Relaxed structures from a DFT study of Zn on Al's site next to a vacancy of N in AlN (P63mc)

They can include metastable forms, forms that only their symmetry keeps from distorting, and reference structures, such as a clean host or a free molecule. Many lattices were held, and may come from another functional. Learned potentials proposed many of the starting structures, and made any amorphous part.

A supercell with the defect (79 Al, 79 N and 1 Zn atoms), relaxed in r2SCAN:
159
Lattice="-12.4285 0 0 6.2142 -5.3817 9.9579 -1.5536 13.4542 0" pbc="T T T"
Al -12.425 1.8 0
Al -9.321 1.79 0
Al -6.213 1.792 0.003
Al -10.872 4.486 -0.001
Al -7.772 4.478 0.003
Al -4.661 4.483 0.003
Al -1.556 4.484 0
Al -12.427 7.176 0.003
Al -6.227 7.178 0.002
Al -3.116 7.162 0.006
Al -10.874 9.87 0.003
Al -1.546 9.881 0.009
Al -6.199 12.547 0
Al -12.427 12.558 0.002
Al -9.314 12.554 0.001
Al -3.116 12.567 0.002
N -10.877 -0.901 1.9
N -7.766 -0.899 1.903
N -4.656 -0.899 1.903
N -1.55 -0.894 1.902
N -9.322 1.791 1.903
N -6.214 1.794 1.905
N -3.106 1.795 1.899
N 0.002 1.796 1.9
N -10.874 4.485 1.9
N -7.77 4.48 1.905
N -4.66 4.488 1.901
N -1.554 4.487 1.897
N -9.321 7.175 1.9
N -6.216 7.17 1.903
N -3.104 7.183 1.89
N 0.001 7.176 1.898
N -10.878 9.865 1.9
N -7.765 9.864 1.901
N -1.558 9.859 1.892
N -4.643 9.855 2.009
Al -10.876 0.895 2.488
Al -7.766 0.894 2.49
Al -4.658 0.892 2.488
Al -1.554 0.897 2.488
Al -9.322 3.585 2.49
Al -6.214 3.587 2.491
Al -3.108 3.587 2.489
Al 0 3.588 2.487
Al -10.872 6.279 2.487
Al -7.767 6.278 2.489
Al -4.665 6.283 2.492
Al -1.55 6.279 2.489
Al -9.317 8.971 2.487
Al -6.205 8.97 2.492
Al -3.11 8.971 2.515
Al 0.003 8.967 2.492
Al -10.873 11.66 2.491
Al -7.761 11.656 2.488
Al -4.656 11.651 2.493
Al -1.56 11.663 2.492
N -9.321 -1.793 4.391
N -6.213 -1.793 4.392
N -3.105 -1.785 4.402
N 0.001 -1.797 4.39
N -7.769 0.898 4.394
N -4.661 0.899 4.391
N -1.554 0.898 4.387
N 1.555 0.895 4.389
N -9.323 3.587 4.397
N -6.215 3.59 4.394
N -3.108 3.588 4.387
N -0.001 3.589 4.385
N -7.767 6.275 4.391
N -4.657 6.28 4.391
N -1.554 6.279 4.383
N 1.553 6.281 4.386
N -9.322 8.972 4.386
N -6.221 8.964 4.402
N -3.091 8.96 4.412
N 0.001 8.972 4.387
Al -7.766 -0.899 4.979
Al -4.659 -0.896 4.981
Al -1.554 -0.896 4.982
Al 1.553 -0.9 4.98
Al -9.324 1.791 4.972
Al -6.212 1.793 4.978
Al -3.106 1.794 4.979
Al -0.002 1.793 4.974
Al -7.768 4.486 4.972
Al -4.658 4.486 4.98
Al -1.555 4.485 4.976
Al 1.547 4.489 4.971
Al -9.321 7.18 4.973
Al -6.214 7.176 4.982
Al -3.103 7.172 4.992
Al -0.002 7.177 4.977
Al -7.768 9.866 4.98
Al -4.659 9.865 4.965
Al -1.549 9.865 4.992
Al 1.555 9.866 4.98
N -6.215 -3.585 6.881
N -3.106 -3.59 6.875
N 0.003 -3.587 6.887
N 3.107 -3.588 6.88
N -7.77 -0.894 6.881
N -4.662 -0.895 6.882
N -1.552 -0.898 6.882
N 1.554 -0.897 6.88
N -6.216 1.795 6.879
N -3.107 1.795 6.879
N -0.001 1.787 6.865
N 3.104 1.798 6.891
N -7.775 4.483 6.892
N -4.665 4.484 6.88
N -1.558 4.487 6.868
N 1.548 4.487 6.878
N -9.317 7.18 6.865
N -6.215 7.171 6.883
N -3.107 7.171 6.888
N -0.005 7.177 6.869
Al 3.093 3.595 7.413
Al -6.214 -1.793 7.469
Al -3.107 -1.797 7.465
Al -0.001 -1.794 7.473
Al 3.106 -1.796 7.469
Al -7.764 0.896 7.466
Al -4.658 0.897 7.469
Al -1.553 0.896 7.471
Al 1.541 0.895 7.466
Al -6.212 3.585 7.467
Al -3.104 3.59 7.471
Al -0.012 3.581 7.476
Al -7.774 6.289 7.466
Al -4.66 6.278 7.473
Al -1.549 6.276 7.473
Al 1.554 6.292 7.476
Al -6.213 8.971 7.464
Al -3.107 8.969 7.469
Al 0.001 8.966 7.476
Al 3.108 8.97 7.471
N -0.061 3.532 9.333
N 1.571 6.358 9.333
N -4.662 -4.487 9.368
N -1.553 -4.486 9.371
N 1.551 -4.48 9.374
N 4.671 -4.47 9.369
N -6.214 -1.784 9.37
N -3.11 -1.799 9.368
N 0.001 -1.791 9.374
N 3.106 -1.79 9.369
N -4.664 0.9 9.369
N -1.561 0.881 9.37
N 1.554 0.905 9.365
N 4.654 0.911 9.367
N -6.23 3.588 9.367
N -3.118 3.59 9.37
N -7.774 6.274 9.366
N -4.663 6.279 9.372
N -1.55 6.276 9.371
Zn 1.634 4.437 9.943
Al 3.108 -3.59 9.957
Al -3.104 1.795 9.956
Al -1.538 4.478 9.957
